Relaxed structures from a DFT study of a free-standing (100) film of 6 cation layers cut from monoclinic (P21/c) Hf0.5Zr0.5O2; Hf and Zr in alternate planes, with 1 NH3 taken up on each face per 27 Å² cell

They can include metastable forms, forms that only their symmetry keeps from distorting, and reference structures, such as a clean host or a free molecule. Many lattices were held, and may come from another functional. Learned potentials proposed many of the starting structures, and made any amorphous part.

A film (6 H, 6 Hf, 2 N, 24 O and 6 Zr atoms), relaxed in r2SCAN+rVV10:
44
Lattice="5.2088 0 0 0 5.2685 0 0 0 31.5" pbc="T T F"
H 3.31 1.057 6.991
H 3.627 4.739 7.145
N 3.674 0.358 7.633
H 4.664 0.591 7.842
O 0.894 1.373 8.55
O 1.398 4 8.513
Zr 2.225 0.258 9.486
Hf 0.312 2.9 9.736
O 3.863 1.575 10.404
O 3.942 4.173 10.378
O 1.362 1.67 11.044
O 1.278 4.288 11.055
Zr 4.953 0.325 11.827
Hf 2.853 2.959 11.834
O 3.422 4.738 12.846
O 4.39 2.122 12.859
O 0.798 0.269 13.615
O 1.789 2.891 13.601
Hf 0.233 2.061 14.629
Zr 2.377 4.699 14.623
O 3.868 0.735 15.478
O 3.962 3.347 15.476
O 1.358 0.85 16.019
O 1.263 3.463 16.017
Hf 2.837 2.137 16.866
Zr 4.981 4.767 16.872
O 4.394 1.307 17.894
O 3.403 3.928 17.88
O 1.786 2.076 18.636
O 0.817 4.728 18.65
Hf 0.249 1.239 19.662
Zr 2.349 3.874 19.668
O 3.883 5.179 20.44
O 3.967 2.529 20.451
O 1.338 0.026 21.116
O 1.258 2.623 21.092
Hf 2.917 1.299 21.758
Zr 4.83 3.942 22.01
O 3.498 2.827 22.945
O 4.003 0.2 22.983
H 2.059 3.609 23.654
N 1.07 3.846 23.863
H 1.026 4.736 24.347
H 0.705 3.151 24.509

A film (6 H, 6 Hf, 2 N, 24 O and 6 Zr atoms), relaxed in r2SCAN+rVV10:
44
Lattice="5.2088 0 0 0 5.2685 0 0 0 31.4" pbc="T T F"
H 3.316 1.043 7.007
H 3.634 4.725 7.166
N 3.679 0.347 7.652
H 4.669 0.581 7.861
O 1.405 3.99 8.533
O 0.897 1.364 8.569
Zr 2.231 0.25 9.503
Hf 0.317 2.892 9.756
O 3.868 1.567 10.423
O 3.948 4.165 10.397
O 1.369 1.662 11.063
O 1.284 4.281 11.074
Zr 4.959 0.318 11.847
Hf 2.858 2.953 11.852
O 4.399 2.118 12.876
O 3.426 4.733 12.864
O 0.802 0.262 13.637
O 1.797 2.884 13.62
Hf 0.238 2.058 14.647
Zr 2.383 4.694 14.642
O 3.872 0.733 15.495
O 3.967 3.343 15.492
O 1.362 0.847 16.039
O 1.267 3.46 16.033
Hf 2.842 2.133 16.885
Zr 4.988 4.767 16.885
O 4.395 1.303 17.917
O 3.399 3.934 17.884
O 1.775 2.082 18.646
O 0.8 4.717 18.674
Hf 0.261 1.239 19.685
Zr 2.364 3.876 19.673
O 3.951 2.522 20.455
O 3.874 5.177 20.465
O 1.383 0.023 21.1
O 1.278 2.641 21.132
Zr 4.889 3.938 21.835
Hf 2.964 1.309 21.952
O 4.324 0.253 22.944
O 3.705 2.884 22.975
H 0.603 0.969 23.656
N 1.611 1.142 23.825
H 1.979 0.383 24.393
H 1.744 1.992 24.363

A film (6 H, 6 Hf, 2 N, 24 O and 6 Zr atoms), relaxed in r2SCAN+rVV10:
44
Lattice="5.2088 0 0 0 5.2685 0 0 0 31.3" pbc="T T F"
H 4.344 2.211 7.043
H 4.577 3.82 7.016
N 4.21 3.059 7.583
H 3.201 3.231 7.752
O 1.096 1.318 8.433
O 1.714 3.95 8.465
Hf 0.355 2.893 9.456
Zr 2.28 0.264 9.575
O 3.877 1.56 10.279
O 3.981 4.179 10.31
O 1.265 4.294 10.944
O 1.34 1.68 10.953
Zr 4.963 0.325 11.737
Hf 2.859 2.962 11.726
O 3.403 4.748 12.739
O 4.37 2.115 12.767
O 0.791 0.268 13.526
O 1.78 2.899 13.491
Hf 0.23 2.065 14.528
Zr 2.376 4.698 14.526
O 3.864 0.737 15.383
O 3.958 3.348 15.377
O 1.354 0.853 15.922
O 1.26 3.464 15.916
Hf 2.834 2.136 16.771
Zr 4.98 4.771 16.773
O 4.385 1.302 17.807
O 3.396 3.933 17.774
O 1.764 2.087 18.531
O 0.797 4.722 18.56
Hf 0.255 1.239 19.573
Zr 2.358 3.876 19.562
O 3.944 2.521 20.345
O 3.868 5.177 20.355
O 1.376 0.022 20.989
O 1.273 2.64 21.021
Zr 4.884 3.937 21.724
Hf 2.959 1.308 21.843
O 4.317 0.249 22.835
O 3.702 2.881 22.866
H 0.595 0.971 23.546
N 1.604 1.143 23.715
H 1.971 0.385 24.284
H 1.737 1.993 24.254
